Relaxed structures: F-43m ZnS(110) on Fd-3m Si(110)

1 cell of ZnS(110) on 1 of Si(110), with [1-10] along [1-10]; the film is strained by +1.1% and +1.1% in the plane and −0.7% along its normal. The learned potential PET-MAD placed the film on the substrate, for up to three pairs of terminations. DFT then relaxed up to 6 Å on each side of the interface, with the rest of the substrate held and the rest of the film rigid, and the same atoms of each slab alone.

The interface (2 H, 10 S, 24 Si and 10 Zn atoms), relaxed in r2SCAN+rVV10:
46
Lattice="3.8403 0 0 0 5.431 0 0 0 56" pbc="T T F"
H 0.008 2.223 7.362
H 1.932 4.58 7.362
Si 1.927 0.02 8.577
Si 0.008 1.355 8.578
Si 0.006 2.723 10.478
Si 1.927 4.077 10.476
Si 1.922 0.004 12.392
Si 0.004 1.359 12.39
Si 0 2.716 14.305
Si 1.92 4.073 14.305
Si 1.92 0 16.225
Si 0 1.358 16.225
Si 0 2.716 18.145
Si 1.92 4.073 18.145
Si 1.92 0 20.065
Si 0 1.358 20.065
Si 0 2.716 21.985
Si 1.92 4.073 21.985
Si 1.92 0 23.905
Si 0 1.358 23.905
Si 3.837 2.716 25.813
Si 1.917 4.075 25.842
Si 3.835 1.364 27.723
Si 1.915 0.008 27.777
Si 1.914 3.979 29.638
Si 3.834 2.634 29.683
Zn 3.833 1.128 31.485
S 1.913 5.102 31.583
S 3.832 2.323 33.505
Zn 1.912 3.645 33.462
S 1.912 5.038 35.341
Zn 3.832 0.94 35.368
S 3.832 2.327 37.239
Zn 1.912 3.668 37.239
Zn 3.832 0.952 39.124
S 1.911 5.042 39.124
S 3.832 2.327 41.009
Zn 1.912 3.668 41.01
Zn 3.832 0.952 42.895
S 1.911 5.042 42.894
S 3.832 2.312 44.796
Zn 1.912 3.661 44.753
Zn 3.832 0.953 46.736
S 1.911 5.042 46.651
Zn 1.907 3.288 48.101
S 3.829 2.244 48.651

The strained slab of F-43m ZnS(110) alone (10 S and 10 Zn atoms), relaxed in r2SCAN+rVV10:
20
Lattice="3.8403 0 0 0 5.431 0 0 0 30.24" pbc="T T F"
S 1.907 4.949 6.534
Zn 3.826 0.56 7.084
Zn 1.911 3.659 8.45
S 3.829 2.315 8.54
Zn 3.832 0.932 10.434
S 1.91 5.015 10.394
S 3.831 2.319 12.293
Zn 1.912 3.66 12.294
Zn 3.832 0.944 14.179
S 1.911 5.034 14.179
S 3.831 2.319 16.064
Zn 1.912 3.66 16.064
Zn 3.832 0.944 17.95
S 1.911 5.034 17.949
Zn 1.912 3.653 19.808
S 3.831 2.304 19.851
S 1.91 5.034 21.706
Zn 3.832 0.945 21.791
Zn 1.907 3.28 23.156
S 3.828 2.236 23.706
